Relaxed structures from a DFT study of Fe on Mo's site in Mo (Im-3m)

They can include metastable forms and reference structures, such as a clean host or a free molecule. Learned potentials proposed many of the starting structures, and made any amorphous part.

A periodic cell (FeMo127, net moment 2.7 μB), relaxed in PBEsol:
128
Lattice="0 12.5188 0 12.5188 0 0 0 0 -12.5188" pbc="T T T"
Mo 0 0 -12.485
Mo 3.127 0 -12.516
Mo 6.259 0 -12.517
Mo 9.392 0 -12.516
Mo 0 3.127 -12.516
Mo 0 6.259 -12.517
Mo 0 9.392 -12.516
Mo 4.692 1.563 -10.952
Mo 7.827 1.563 -10.952
Mo 1.563 4.692 -10.952
Mo 4.693 4.693 -10.953
Mo 7.826 4.693 -10.953
Mo 10.956 4.692 -10.952
Mo 1.563 7.827 -10.952
Mo 4.693 7.826 -10.953
Mo 7.826 7.826 -10.953
Mo 10.956 7.827 -10.952
Mo 4.692 10.956 -10.952
Mo 7.827 10.956 -10.952
Mo 1.56 1.56 -10.949
Mo 10.959 1.56 -10.949
Mo 1.56 10.959 -10.949
Mo 10.959 10.959 -10.949
Fe 0 0 -9.389
Mo 3.095 0 -9.389
Mo 6.259 0 -9.389
Mo 9.423 0 -9.389
Mo 0 3.095 -9.389
Mo 3.127 3.127 -9.389
Mo 6.259 3.128 -9.389
Mo 9.392 3.127 -9.389
Mo 0 6.259 -9.389
Mo 3.128 6.259 -9.389
Mo 6.259 6.259 -9.389
Mo 9.391 6.259 -9.389
Mo 0 9.423 -9.389
Mo 3.127 9.392 -9.389
Mo 6.259 9.391 -9.389
Mo 9.392 9.392 -9.389
Mo 1.56 1.56 -7.829
Mo 4.692 1.563 -7.826
Mo 7.827 1.563 -7.826
Mo 10.959 1.56 -7.829
Mo 1.563 4.692 -7.826
Mo 4.693 4.693 -7.825
Mo 7.826 4.693 -7.825
Mo 10.956 4.692 -7.826
Mo 1.563 7.827 -7.826
Mo 4.693 7.826 -7.825
Mo 7.826 7.826 -7.825
Mo 10.956 7.827 -7.826
Mo 1.56 10.959 -7.829
Mo 4.692 10.956 -7.826
Mo 7.827 10.956 -7.826
Mo 10.959 10.959 -7.829
Mo 0 0 -6.294
Mo 3.127 0 -6.263
Mo 6.259 0 -6.261
Mo 9.392 0 -6.263
Mo 0 3.127 -6.263
Mo 3.13 3.13 -6.259
Mo 6.259 3.129 -6.26
Mo 9.389 3.13 -6.259
Mo 0 6.259 -6.261
Mo 3.129 6.259 -6.26
Mo 6.259 6.259 -6.258
Mo 9.39 6.259 -6.26
Mo 0 9.392 -6.263
Mo 3.13 9.389 -6.259
Mo 6.259 9.39 -6.26
Mo 9.389 9.389 -6.259
Mo 1.563 1.563 -4.697
Mo 4.693 1.564 -4.696
Mo 7.826 1.564 -4.696
Mo 10.956 1.563 -4.697
Mo 1.564 4.693 -4.696
Mo 4.694 4.694 -4.695
Mo 7.825 4.694 -4.695
Mo 10.955 4.693 -4.696
Mo 1.564 7.826 -4.696
Mo 4.694 7.825 -4.695
Mo 7.825 7.825 -4.695
Mo 10.955 7.826 -4.696
Mo 1.563 10.956 -4.697
Mo 4.693 10.955 -4.696
Mo 7.826 10.955 -4.696
Mo 10.956 10.956 -4.697
Mo 0 0 -3.13
Mo 3.128 0 -3.13
Mo 6.259 0 -3.13
Mo 9.391 0 -3.13
Mo 0 3.128 -3.13
Mo 3.129 3.129 -3.13
Mo 6.259 3.131 -3.13
Mo 9.39 3.129 -3.13
Mo 0 6.259 -3.13
Mo 3.131 6.259 -3.13
Mo 6.259 6.259 -3.13
Mo 9.388 6.259 -3.13
Mo 0 9.391 -3.13
Mo 3.129 9.39 -3.13
Mo 6.259 9.388 -3.13
Mo 9.39 9.39 -3.13
Mo 1.563 1.563 -1.563
Mo 4.693 1.564 -1.563
Mo 7.826 1.564 -1.563
Mo 10.956 1.563 -1.563
Mo 1.564 4.693 -1.563
Mo 4.694 4.694 -1.564
Mo 7.825 4.694 -1.564
Mo 10.955 4.693 -1.563
Mo 1.564 7.826 -1.563
Mo 4.694 7.825 -1.564
Mo 7.825 7.825 -1.564
Mo 10.955 7.826 -1.563
Mo 1.563 10.956 -1.563
Mo 4.693 10.955 -1.563
Mo 7.826 10.955 -1.563
Mo 10.956 10.956 -1.563
Mo 3.13 3.13 -0.001
Mo 6.259 3.129 0.001
Mo 9.389 3.13 -0.001
Mo 3.129 6.259 0.001
Mo 6.259 6.259 -0.002
Mo 9.39 6.259 0.001
Mo 3.13 9.389 -0.001
Mo 6.259 9.39 0.001
Mo 9.389 9.389 -0.001

A periodic cell (FeMo127, net moment 3.1 μB), relaxed in r2SCAN:
128
Lattice="0 12.6031 0 12.6031 0 0 0 0 -12.6031" pbc="T T T"
Mo 0 0 -12.57
Mo 3.149 0 -12.602
Mo 6.302 0 -12.602
Mo 9.454 0 -12.602
Mo 0 3.149 -12.602
Mo 0 6.302 -12.602
Mo 0 9.454 -12.602
Mo 1.575 1.575 -11.027
Mo 4.726 1.574 -11.026
Mo 7.878 1.574 -11.026
Mo 11.028 1.575 -11.027
Mo 1.574 4.726 -11.026
Mo 4.725 4.725 -11.027
Mo 7.878 4.725 -11.027
Mo 11.029 4.726 -11.026
Mo 1.574 7.878 -11.026
Mo 4.725 7.878 -11.027
Mo 7.878 7.878 -11.027
Mo 11.029 7.878 -11.026
Mo 1.575 11.028 -11.027
Mo 4.726 11.029 -11.026
Mo 7.878 11.029 -11.026
Mo 11.028 11.028 -11.027
Fe 0 0 -9.452
Mo 3.118 0 -9.452
Mo 6.302 0 -9.452
Mo 9.485 0 -9.452
Mo 0 3.118 -9.452
Mo 3.149 3.149 -9.452
Mo 6.302 3.149 -9.452
Mo 9.454 3.149 -9.452
Mo 0 6.302 -9.452
Mo 3.149 6.302 -9.452
Mo 6.302 6.302 -9.452
Mo 9.454 6.302 -9.452
Mo 0 9.485 -9.452
Mo 3.149 9.454 -9.452
Mo 6.302 9.454 -9.452
Mo 9.454 9.454 -9.452
Mo 1.575 1.575 -7.877
Mo 4.726 1.574 -7.878
Mo 7.878 1.574 -7.878
Mo 11.028 1.575 -7.877
Mo 1.574 4.726 -7.878
Mo 4.725 4.725 -7.877
Mo 7.878 4.725 -7.877
Mo 11.029 4.726 -7.878
Mo 1.574 7.878 -7.878
Mo 4.725 7.878 -7.877
Mo 7.878 7.878 -7.877
Mo 11.029 7.878 -7.878
Mo 1.575 11.028 -7.877
Mo 4.726 11.029 -7.878
Mo 7.878 11.029 -7.878
Mo 11.028 11.028 -7.877
Mo 0 0 -6.334
Mo 3.149 0 -6.303
Mo 6.302 0 -6.303
Mo 9.454 0 -6.303
Mo 0 3.149 -6.303
Mo 6.302 3.15 -6.303
Mo 3.151 3.151 -6.302
Mo 9.452 3.151 -6.302
Mo 0 6.302 -6.303
Mo 3.15 6.302 -6.303
Mo 6.302 6.302 -6.299
Mo 9.453 6.302 -6.303
Mo 0 9.454 -6.303
Mo 3.151 9.452 -6.302
Mo 6.302 9.453 -6.303
Mo 9.452 9.452 -6.302
Mo 1.574 1.574 -4.727
Mo 4.725 1.575 -4.728
Mo 7.878 1.575 -4.728
Mo 11.029 1.574 -4.727
Mo 1.575 4.725 -4.728
Mo 4.726 4.726 -4.726
Mo 7.877 4.726 -4.726
Mo 11.028 4.725 -4.728
Mo 1.575 7.878 -4.728
Mo 4.726 7.877 -4.726
Mo 7.877 7.877 -4.726
Mo 11.028 7.878 -4.728
Mo 1.574 11.029 -4.727
Mo 4.725 11.028 -4.728
Mo 7.878 11.028 -4.728
Mo 11.029 11.029 -4.727
Mo 0 0 -3.151
Mo 3.149 0 -3.151
Mo 6.302 0 -3.151
Mo 9.454 0 -3.151
Mo 0 3.149 -3.151
Mo 3.15 3.15 -3.151
Mo 9.453 3.15 -3.151
Mo 6.302 3.153 -3.151
Mo 0 6.302 -3.151
Mo 3.153 6.302 -3.151
Mo 6.302 6.302 -3.151
Mo 9.45 6.302 -3.151
Mo 6.302 9.45 -3.151
Mo 0 9.454 -3.151
Mo 3.15 9.453 -3.151
Mo 9.453 9.453 -3.151
Mo 1.574 1.574 -1.575
Mo 4.725 1.575 -1.574
Mo 7.878 1.575 -1.574
Mo 11.029 1.574 -1.575
Mo 1.575 4.725 -1.574
Mo 4.726 4.726 -1.575
Mo 7.877 4.726 -1.575
Mo 11.028 4.725 -1.574
Mo 1.575 7.878 -1.574
Mo 4.726 7.877 -1.575
Mo 7.877 7.877 -1.575
Mo 11.028 7.878 -1.574
Mo 1.574 11.029 -1.575
Mo 4.725 11.028 -1.574
Mo 7.878 11.028 -1.574
Mo 11.029 11.029 -1.575
Mo 6.302 3.15 0.001
Mo 3.151 3.151 0
Mo 9.452 3.151 0
Mo 3.15 6.302 0.001
Mo 6.302 6.302 -0.003
Mo 9.453 6.302 0.001
Mo 3.151 9.452 0
Mo 6.302 9.453 0.001
Mo 9.452 9.452 0

A periodic cell (FeMo127, net moment 2.9 μB), relaxed in RPBE:
128
Lattice="0 12.6999 0 12.6999 0 0 0 0 -12.6999" pbc="T T T"
Mo 0 0 -12.667
Mo 3.173 0 -12.698
Mo 6.35 0 -12.699
Mo 9.527 0 -12.698
Mo 0 3.173 -12.698
Mo 0 6.35 -12.699
Mo 0 9.527 -12.698
Mo 1.585 1.585 -11.11
Mo 4.761 1.586 -11.111
Mo 7.939 1.586 -11.111
Mo 11.115 1.585 -11.11
Mo 1.586 4.761 -11.111
Mo 4.761 4.761 -11.112
Mo 7.939 4.761 -11.112
Mo 11.114 4.761 -11.111
Mo 1.586 7.939 -11.111
Mo 4.761 7.939 -11.112
Mo 7.939 7.939 -11.112
Mo 11.114 7.939 -11.111
Mo 1.585 11.115 -11.11
Mo 4.761 11.114 -11.111
Mo 7.939 11.114 -11.111
Mo 11.115 11.115 -11.11
Fe 0 0 -9.525
Mo 3.142 0 -9.525
Mo 6.35 0 -9.525
Mo 9.558 0 -9.525
Mo 0 3.142 -9.525
Mo 3.173 3.173 -9.525
Mo 6.35 3.174 -9.525
Mo 9.527 3.173 -9.525
Mo 0 6.35 -9.525
Mo 3.174 6.35 -9.525
Mo 6.35 6.35 -9.525
Mo 9.526 6.35 -9.525
Mo 3.173 9.527 -9.525
Mo 6.35 9.526 -9.525
Mo 9.527 9.527 -9.525
Mo 0 9.558 -9.525
Mo 1.585 1.585 -7.94
Mo 4.761 1.586 -7.939
Mo 7.939 1.586 -7.939
Mo 11.115 1.585 -7.94
Mo 1.586 4.761 -7.939
Mo 4.761 4.761 -7.938
Mo 7.939 4.761 -7.938
Mo 11.114 4.761 -7.939
Mo 1.586 7.939 -7.939
Mo 4.761 7.939 -7.938
Mo 7.939 7.939 -7.938
Mo 11.114 7.939 -7.939
Mo 1.585 11.115 -7.94
Mo 4.761 11.114 -7.939
Mo 7.939 11.114 -7.939
Mo 11.115 11.115 -7.94
Mo 0 0 -6.383
Mo 3.173 0 -6.352
Mo 6.35 0 -6.351
Mo 9.527 0 -6.352
Mo 0 3.173 -6.352
Mo 6.35 3.174 -6.351
Mo 0 6.35 -6.351
Mo 3.174 6.35 -6.351
Mo 9.526 6.35 -6.351
Mo 0 9.527 -6.352
Mo 6.35 9.526 -6.351
Mo 3.175 3.175 -6.35
Mo 9.525 3.175 -6.35
Mo 6.35 6.35 -6.348
Mo 3.175 9.525 -6.35
Mo 9.525 9.525 -6.35
Mo 1.586 1.586 -4.764
Mo 4.761 1.587 -4.764
Mo 7.939 1.587 -4.764
Mo 11.114 1.586 -4.764
Mo 1.587 4.761 -4.764
Mo 4.762 4.762 -4.763
Mo 7.938 4.762 -4.763
Mo 11.113 4.761 -4.764
Mo 1.587 7.939 -4.764
Mo 4.762 7.938 -4.763
Mo 7.938 7.938 -4.763
Mo 11.113 7.939 -4.764
Mo 1.586 11.114 -4.764
Mo 4.761 11.113 -4.764
Mo 7.939 11.113 -4.764
Mo 11.114 11.114 -4.764
Mo 0 0 -3.175
Mo 3.174 0 -3.175
Mo 6.35 0 -3.175
Mo 9.526 0 -3.175
Mo 0 3.174 -3.175
Mo 3.174 3.174 -3.175
Mo 6.35 3.177 -3.175
Mo 9.526 3.174 -3.175
Mo 0 6.35 -3.175
Mo 3.177 6.35 -3.175
Mo 6.35 6.35 -3.175
Mo 9.523 6.35 -3.175
Mo 0 9.526 -3.175
Mo 3.174 9.526 -3.175
Mo 6.35 9.523 -3.175
Mo 9.526 9.526 -3.175
Mo 1.586 1.586 -1.586
Mo 4.761 1.587 -1.586
Mo 7.939 1.587 -1.586
Mo 11.114 1.586 -1.586
Mo 1.587 4.761 -1.586
Mo 4.762 4.762 -1.587
Mo 7.938 4.762 -1.587
Mo 11.113 4.761 -1.586
Mo 1.587 7.939 -1.586
Mo 4.762 7.938 -1.587
Mo 7.938 7.938 -1.587
Mo 11.113 7.939 -1.586
Mo 1.586 11.114 -1.586
Mo 4.761 11.113 -1.586
Mo 7.939 11.113 -1.586
Mo 11.114 11.114 -1.586
Mo 3.175 3.175 0
Mo 6.35 3.174 0.001
Mo 9.525 3.175 0
Mo 3.174 6.35 0.001
Mo 6.35 6.35 -0.002
Mo 9.526 6.35 0.001
Mo 3.175 9.525 0
Mo 6.35 9.526 0.001
Mo 9.525 9.525 0
